Relaxed structures: Co3NiAs3S5

In Co3NiAs3S5, one Co atom in 6 was replaced by Cr, Cu or Zn. All runs used one cell of 24 atoms, in which the atoms and the lattice relaxed.

Co3NiAs3S5 (R3), relaxed in r2SCAN:
{"group": "R3", "cell": {"a": 7.851, "c": 9.697}, "sites": [["As", "9b", 0.0854, 0.4122, 0.802], ["Co", "9b", 0.0008, 0.5059, 0.0089], ["Ni", "3a", 0, 0, 0.0008], ["S", "3a", 0, 0, 0.3922], ["S", "3a", 0, 0, 0.6265], ["S", "9b", 0.0087, 0.7523, 0.8781]]}

Co3NiAs3S5 (R3), relaxed in PBEsol:
{"group": "R3", "cell": {"a": 7.729, "c": 9.633}, "sites": [["As", "9b", 0.0018, 0.2526, 0.8653], ["Co", "9b", 0.1588, 0.8251, 0.3239], ["Ni", "3a", 0, 0, 0.0014], ["S", "3a", 0, 0, 0.3677], ["S", "3a", 0, 0, 0.6137], ["S", "9b", 0.0837, 0.6722, 0.7877]]}

Co3NiAs3S5 (R3), relaxed in r2SCAN+rVV10:
{"group": "R3", "cell": {"a": 7.819, "c": 9.671}, "sites": [["As", "9b", 0.0059, 0.2541, 0.8648], ["Co", "9b", 0.1612, 0.8272, 0.3243], ["Ni", "3a", 0, 0, 0.9995], ["S", "3a", 0, 0, 0.3725], ["S", "3a", 0, 0, 0.6087], ["S", "9b", 0.0855, 0.6749, 0.7884]]}

Co3NiAs3S5 (R3), relaxed in HSE06:
{"group": "R3", "cell": {"a": 7.816, "c": 9.69}, "sites": [["As", "9b", 0.0065, 0.2528, 0.8647], ["Co", "9b", 0.0001, 0.5059, 0.9903], ["Ni", "3a", 0, 0, 0.9999], ["S", "3a", 0, 0, 0.3771], ["S", "3a", 0, 0, 0.6054], ["S", "9b", 0.087, 0.6761, 0.7888]]}

Cr substituting for Co in Co3NiAs3S5 (R3), 1 in 6, relaxed in r2SCAN:
24
Lattice="3.9167 6.7945 -0.0043 7.8315 0.0011 -0.0071 -3.9095 2.2648 -6.5005" pbc="T T T"
S 3.896 6.784 -6.115
S 1.943 2.317 -5.309
S 4.954 3.947 -5.324
S 0.934 7.321 -5.326
As -1.014 2.845 -4.574
As 1.984 4.479 -4.576
As 6.89 6.268 -4.582
S 3.936 6.806 -3.816
Co 1.941 1.17 -3.346
Co 3.966 4.517 -3.339
Co 1.944 7.885 -3.349
Ni 0.008 4.529 -3.25
S 3.904 2.254 -2.868
S 0.948 2.772 -2.071
S 5.854 4.598 -2.067
S 8.87 6.214 -2.079
As 6.885 1.734 -1.337
As 2.904 5.093 -1.321
As 5.89 6.756 -1.341
S 3.951 2.296 -0.537
Co 1.93 3.353 -0.087
Cr 5.826 3.459 -0.094
Co 7.88 6.798 -0.096
Ni 3.916 6.792 -0.016

Cr substituting for Co in Co3NiAs3S5 (R3), 1 in 6, relaxed in PBEsol:
24
Lattice="3.8678 6.7037 -0.0026 7.7212 0.0083 -0.0076 -3.8519 2.2279 -6.4466" pbc="T T T"
Ni 3.868 2.237 -6.44
S 3.851 6.695 -6.103
S 1.917 2.266 -5.274
S 4.869 3.909 -5.287
S 0.946 7.231 -5.28
As -0.976 2.785 -4.53
As 1.961 4.444 -4.533
As 6.776 6.175 -4.541
S 3.886 6.71 -3.744
Co 1.907 1.17 -3.321
Co 3.932 4.46 -3.319
Co 1.912 7.762 -3.317
Ni 7.734 4.473 -3.213
S 3.852 2.227 -2.874
S 0.955 2.744 -2.059
S 5.776 4.519 -2.064
S 8.736 6.148 -2.066
As 6.77 1.703 -1.318
As 2.898 5.004 -1.298
As 5.815 6.69 -1.323
S 3.887 2.259 -0.512
Co 1.891 3.293 -0.091
Cr 5.743 3.441 -0.102
Co 7.794 6.706 -0.101

Cr substituting for Co in Co3NiAs3S5 (R3), 1 in 6, relaxed in r2SCAN+rVV10:
24
Lattice="3.9031 6.7691 -0.0035 7.8021 0.0023 -0.0066 -3.8949 2.255 -6.4817" pbc="T T T"
S 3.882 6.759 -6.104
S 1.936 2.305 -5.295
S 4.933 3.933 -5.309
S 0.934 7.295 -5.309
As -1.006 2.831 -4.56
As 1.976 4.466 -4.561
As 6.862 6.243 -4.567
S 3.922 6.779 -3.797
Co 1.932 1.167 -3.336
Co 3.953 4.501 -3.33
Co 1.936 7.853 -3.338
Ni 0.008 4.511 -3.239
S 3.889 2.247 -2.865
S 0.947 2.764 -2.066
S 5.833 4.578 -2.063
S 8.835 6.193 -2.073
As 6.857 1.726 -1.331
As 2.898 5.072 -1.314
As 5.868 6.735 -1.335
S 3.935 2.285 -0.532
Co 1.922 3.339 -0.088
Cr 5.806 3.449 -0.094
Co 7.854 6.772 -0.096
Ni 3.902 6.767 -0.012

Cr substituting for Co in Co3NiAs3S5 (R3), 1 in 6, relaxed in HSE06:
24
Lattice="3.9084 6.7741 -0.0033 7.8075 0.0053 -0.0099 -3.8939 2.253 -6.448" pbc="T T T"
S 3.881 6.761 -6.03
S 1.944 2.31 -5.269
S 4.945 3.929 -5.281
S 0.932 7.294 -5.292
As 1.986 4.464 -4.557
As -1.006 2.85 -4.534
As 6.89 6.247 -4.546
S 3.93 6.786 -3.827
Co 1.934 1.169 -3.325
Co 3.961 4.501 -3.315
Co 1.942 7.856 -3.325
Ni 7.822 4.52 -3.226
S 3.89 2.246 -2.808
S 0.938 2.768 -2.061
S 8.853 6.189 -2.067
S 5.839 4.587 -2.034
As 6.864 1.739 -1.317
As 2.906 5.082 -1.307
As 5.864 6.73 -1.333
S 3.942 2.294 -0.565
Co 1.925 3.341 -0.09
Cr 5.803 3.437 -0.09
Co 7.861 6.782 -0.099
Ni 3.908 6.77 -0.012

Cu substituting for Co in Co3NiAs3S5 (R3), 1 in 6, relaxed in r2SCAN:
24
Lattice="4.0282 6.8803 0.0294 7.9644 0.0532 0.0281 -3.9902 2.2432 -6.4767" pbc="T T T"
S 4.137 6.952 -5.993
S 1.974 2.386 -5.267
S 5.038 4.001 -5.265
S 0.954 7.431 -5.228
As -1.043 2.855 -4.545
As 2.022 4.522 -4.48
As 7.063 6.36 -4.512
S 4.027 6.894 -3.809
Co 1.964 1.185 -3.309
Co 4.035 4.56 -3.293
Co 2.035 7.954 -3.305
Ni 0.024 4.549 -3.231
S 3.955 2.292 -2.774
S 5.985 4.685 -2.091
S 0.922 2.802 -2.03
S 9.071 6.309 -2.011
As 7.011 1.732 -1.306
As 2.976 5.164 -1.289
As 6.027 6.807 -1.289
S 3.853 2.228 -0.592
Co 1.986 3.409 -0.059
Cu 6.001 3.547 -0.062
Co 8.049 6.909 -0.051
Ni 4.037 6.872 0.007

Cu substituting for Co in Co3NiAs3S5 (R3), 1 in 6, relaxed in PBEsol:
24
Lattice="3.9636 6.7726 0.0218 7.8472 0.0462 0.0238 -3.93 2.2173 -6.4243" pbc="T T T"
Ni 0.042 8.985 -6.401
S 4.073 6.843 -5.999
S 1.943 2.333 -5.234
S 4.947 3.952 -5.238
S 0.956 7.329 -5.193
As -1.002 2.798 -4.502
As 6.926 6.249 -4.48
As 1.992 4.486 -4.439
S 3.962 6.783 -3.747
Co 1.927 1.184 -3.288
Co 3.994 4.497 -3.281
Co 1.986 7.819 -3.287
Ni 0.022 4.485 -3.19
S 3.903 2.257 -2.8
S 5.892 4.587 -2.092
S 0.926 2.767 -2.021
S 8.914 6.221 -2.013
As 6.878 1.689 -1.293
As 2.95 5.071 -1.28
As 5.94 6.729 -1.279
S 3.804 2.195 -0.552
Co 1.946 3.338 -0.069
Cu 5.891 3.503 -0.072
Co 7.949 6.795 -0.062

Cu substituting for Co in Co3NiAs3S5 (R3), 1 in 6, relaxed in r2SCAN+rVV10:
24
Lattice="4.0105 6.8524 0.0276 7.9315 0.0517 0.0266 -3.973 2.2359 -6.4555" pbc="T T T"
S 4.118 6.923 -5.982
S 1.966 2.374 -5.252
S 5.015 3.987 -5.251
S 0.953 7.403 -5.214
As -1.035 2.843 -4.529
As 2.012 4.508 -4.466
As 7.03 6.332 -4.499
S 4.009 6.864 -3.792
Co 1.955 1.182 -3.299
Co 4.021 4.545 -3.285
Co 2.024 7.921 -3.296
Ni 0.023 4.532 -3.219
S 3.942 2.283 -2.773
S 5.96 4.662 -2.086
S 0.921 2.792 -2.025
S 9.029 6.284 -2.009
As 6.979 1.723 -1.301
As 2.967 5.142 -1.285
As 6.002 6.783 -1.285
S 3.841 2.221 -0.586
Co 1.977 3.393 -0.061
Cu 5.971 3.531 -0.064
Co 8.018 6.88 -0.053
Ni 4.019 6.845 0.009

Cu substituting for Co in Co3NiAs3S5 (R3), 1 in 6, relaxed in HSE06:
24
Lattice="4.024 6.8791 0.0439 7.9343 0.066 0.029 -3.9722 2.221 -6.4671" pbc="T T T"
S 4.137 6.944 -5.945
S 1.96 2.387 -5.253
S 5.019 3.994 -5.251
S 0.951 7.432 -5.209
As -1.041 2.849 -4.54
As 2.001 4.506 -4.458
As 7.059 6.351 -4.502
S 4.03 6.884 -3.811
Co 1.96 1.182 -3.309
Co 4.026 4.555 -3.277
Co 2.035 7.94 -3.289
Ni 0.025 4.533 -3.208
S 3.943 2.284 -2.744
S 5.976 4.694 -2.093
S 0.919 2.793 -2.018
S 9.055 6.308 -1.992
As 6.999 1.723 -1.295
As 2.975 5.165 -1.27
As 6.014 6.796 -1.276
S 3.835 2.225 -0.618
Co 1.981 3.404 -0.059
Cu 6.001 3.564 -0.056
Ni 4.038 6.866 0.023
Co 8.03 6.913 -0.04

Zn substituting for Co in Co3NiAs3S5 (R3), 1 in 6, relaxed in r2SCAN:
24
Lattice="4.0327 6.9183 0.0259 7.9773 0.051 0.015 -3.9865 2.2544 -6.506" pbc="T T T"
S 4.173 7.007 -6.029
S 1.98 2.413 -5.286
S 5.043 4.026 -5.299
S 0.939 7.507 -5.247
As -1.047 2.874 -4.57
As 7.076 6.395 -4.552
As 2.024 4.512 -4.442
S 4.035 6.927 -3.85
Co 1.981 1.19 -3.336
Co 4.046 4.584 -3.304
Co 2.048 7.991 -3.337
Ni 0.017 4.569 -3.243
S 3.974 2.304 -2.791
S 6 4.742 -2.139
S 0.927 2.801 -2.04
S 9.084 6.346 -2.036
As 7.059 1.686 -1.365
As 2.975 5.19 -1.3
As 6.04 6.856 -1.308
S 3.852 2.239 -0.611
Co 1.987 3.426 -0.067
Zn 6.015 3.541 -0.055
Co 8.06 6.958 -0.057
Ni 4.042 6.905 0

Zn substituting for Co in Co3NiAs3S5 (R3), 1 in 6, relaxed in PBEsol:
24
Lattice="3.9719 6.8089 0.0202 7.8655 0.0453 0.0175 -3.9342 2.2285 -6.4581" pbc="T T T"
S 4.116 6.902 -6.027
S 1.949 2.358 -5.252
S 4.951 3.976 -5.27
S 0.936 7.406 -5.21
As -1.01 2.817 -4.53
As 6.944 6.282 -4.515
As 1.997 4.477 -4.404
S 3.972 6.816 -3.787
Co 1.943 1.188 -3.314
Co 4.006 4.518 -3.292
Co 1.997 7.855 -3.317
Ni 7.881 4.548 -3.184
S 3.918 2.267 -2.811
S 5.909 4.649 -2.141
S 0.928 2.766 -2.032
S 8.932 6.256 -2.032
As 6.928 1.643 -1.345
As 2.952 5.095 -1.29
As 5.954 6.776 -1.295
S 3.797 2.201 -0.57
Co 1.948 3.354 -0.076
Zn 5.918 3.505 -0.065
Co 7.965 6.843 -0.064
Ni 3.979 6.799 0.02

Zn substituting for Co in Co3NiAs3S5 (R3), 1 in 6, relaxed in r2SCAN+rVV10:
24
Lattice="4.0151 6.8898 0.0245 7.9444 0.0497 0.0146 -3.97 2.2469 -6.4855" pbc="T T T"
S 4.153 6.978 -6.018
S 1.972 2.401 -5.271
S 5.018 4.011 -5.285
S 0.937 7.478 -5.233
As -1.039 2.862 -4.555
As 7.043 6.366 -4.538
As 2.015 4.499 -4.428
S 4.017 6.897 -3.833
Co 1.972 1.186 -3.326
Co 4.032 4.568 -3.295
Co 2.036 7.957 -3.328
Ni 0.017 4.552 -3.23
S 3.96 2.295 -2.789
S 5.974 4.719 -2.134
S 0.926 2.792 -2.034
S 9.043 6.321 -2.033
As 7.025 1.677 -1.36
As 2.966 5.167 -1.295
As 6.015 6.832 -1.303
S 3.839 2.231 -0.605
Co 1.977 3.41 -0.069
Zn 5.988 3.526 -0.056
Co 8.028 6.928 -0.058
Ni 4.024 6.877 0.002

Zn substituting for Co in Co3NiAs3S5 (R3), 1 in 6, relaxed in HSE06:
24
Lattice="4.0472 6.937 0.0563 7.9457 0.0864 0.0202 -3.9647 2.2108 -6.4901" pbc="T T T"
S 4.182 7.008 -5.965
S 1.963 2.42 -5.266
S 5.033 4.032 -5.26
S 0.958 7.501 -5.22
As -1.043 2.855 -4.563
As 7.087 6.404 -4.525
As 2.003 4.498 -4.398
S 4.054 6.93 -3.831
Co 1.98 1.19 -3.338
Co 4.046 4.589 -3.273
Co 2.071 7.986 -3.305
Ni 7.968 4.635 -3.188
S 3.968 2.313 -2.757
S 6.009 4.771 -2.117
S 0.934 2.801 -2.017
S 9.098 6.386 -1.989
As 7.057 1.695 -1.353
As 2.985 5.197 -1.26
As 6.043 6.874 -1.279
S 3.842 2.248 -0.629
Co 1.987 3.429 -0.062
Zn 6.02 3.552 -0.034
Ni 4.062 6.918 0.028
Co 8.056 6.993 -0.032
